Relaxed surfaces of Zr2InN (P63/mmc)

Miller indices refer to the conventional cell with roughly a = 3.3 Å, c = 14.9 Å. A slab's termination, or an adsorbate's site, needn't be the most stable one. Unless it was free, the lattice is the bulk crystal's, which may come from another functional.

A (10-10) slab with OH added as an adsorbate (HIn12N12OZr24), relaxed in r2SCAN with the first 26 atoms held:
50
Lattice="6.5793 0 0 0 14.9155 0 0 0 24.4964" pbc="T T F"
In 1.645 3.729 6.35
In 4.934 3.729 6.35
Zr 0 1.295 7.383
Zr 3.29 1.295 7.383
Zr 0 6.163 7.383
Zr 3.29 6.163 7.383
N 1.645 0.006 8.093
N 4.934 0.006 8.093
N 1.645 7.452 8.093
N 4.934 7.452 8.093
Zr 0 8.603 9.102
Zr 3.29 8.603 9.102
Zr 0 13.77 9.102
Zr 3.29 13.77 9.102
In 0 3.729 9.232
In 3.29 3.729 9.232
In 1.645 11.187 9.843
In 4.934 11.187 9.843
Zr 1.645 1.291 10.079
Zr 4.934 1.291 10.079
Zr 1.645 6.166 10.079
Zr 4.934 6.166 10.079
N 0 0 10.998
N 3.29 0 10.998
N 0 7.458 10.998
N 3.29 7.458 10.998
Zr 1.645 8.744 11.931
Zr 4.935 8.728 11.945
Zr 1.645 13.602 11.943
Zr 4.935 13.625 11.922
In 1.645 3.733 12.14
In 4.935 3.72 12.136
In 3.319 11.148 12.791
In 6.55 11.148 12.792
Zr 0.005 1.174 12.881
Zr 3.285 1.174 12.881
Zr 3.296 6.286 12.869
Zr 6.574 6.286 12.869
N 1.645 7.384 13.765
N 1.645 0.028 13.892
N 4.935 0.044 13.877
N 4.935 7.468 13.901
Zr 3.313 13.675 14.604
Zr 6.556 13.675 14.604
Zr 0.07 8.63 14.76
Zr 3.22 8.63 14.758
In 1.645 11.335 15.454
In 4.934 11.146 15.647
O 1.646 8.174 16.25
H 1.644 8.647 17.088

A (10-10) slab with OH added as an adsorbate (HIn12N12OZr24), relaxed in r2SCAN with the first 26 atoms held:
50
Lattice="6.5793 0 0 0 14.9155 0 0 0 24.4964" pbc="T T F"
In 1.645 3.729 6.35
In 4.934 3.729 6.35
Zr 0 1.295 7.383
Zr 3.29 1.295 7.383
Zr 0 6.163 7.383
Zr 3.29 6.163 7.383
N 1.645 0.006 8.093
N 4.934 0.006 8.093
N 1.645 7.452 8.093
N 4.934 7.452 8.093
Zr 0 8.603 9.102
Zr 3.29 8.603 9.102
Zr 0 13.77 9.102
Zr 3.29 13.77 9.102
In 0 3.729 9.232
In 3.29 3.729 9.232
In 1.645 11.187 9.843
In 4.934 11.187 9.843
Zr 1.645 1.291 10.079
Zr 4.934 1.291 10.079
Zr 1.645 6.166 10.079
Zr 4.934 6.166 10.079
N 0 0 10.998
N 3.29 0 10.998
N 0 7.458 10.998
N 3.29 7.458 10.998
Zr 1.642 8.737 11.915
Zr 4.937 8.738 11.916
Zr 1.639 13.606 11.927
Zr 4.94 13.606 11.927
In 1.64 3.732 12.162
In 4.94 3.732 12.162
In 3.29 11.176 12.733
In 0 11.12 12.822
Zr 0 1.161 12.888
Zr 3.29 1.159 12.888
Zr 0 6.309 12.88
Zr 3.29 6.296 12.886
N 1.649 0.014 13.888
N 4.931 0.014 13.887
N 1.643 7.484 13.862
N 4.937 7.486 13.864
Zr 3.289 8.762 14.584
Zr 3.29 13.63 14.594
Zr 0 13.665 14.614
Zr 0 8.538 14.975
In 1.646 11.202 15.578
In 4.932 11.201 15.577
O 0.002 7.656 16.697
H 6.571 7.438 17.626
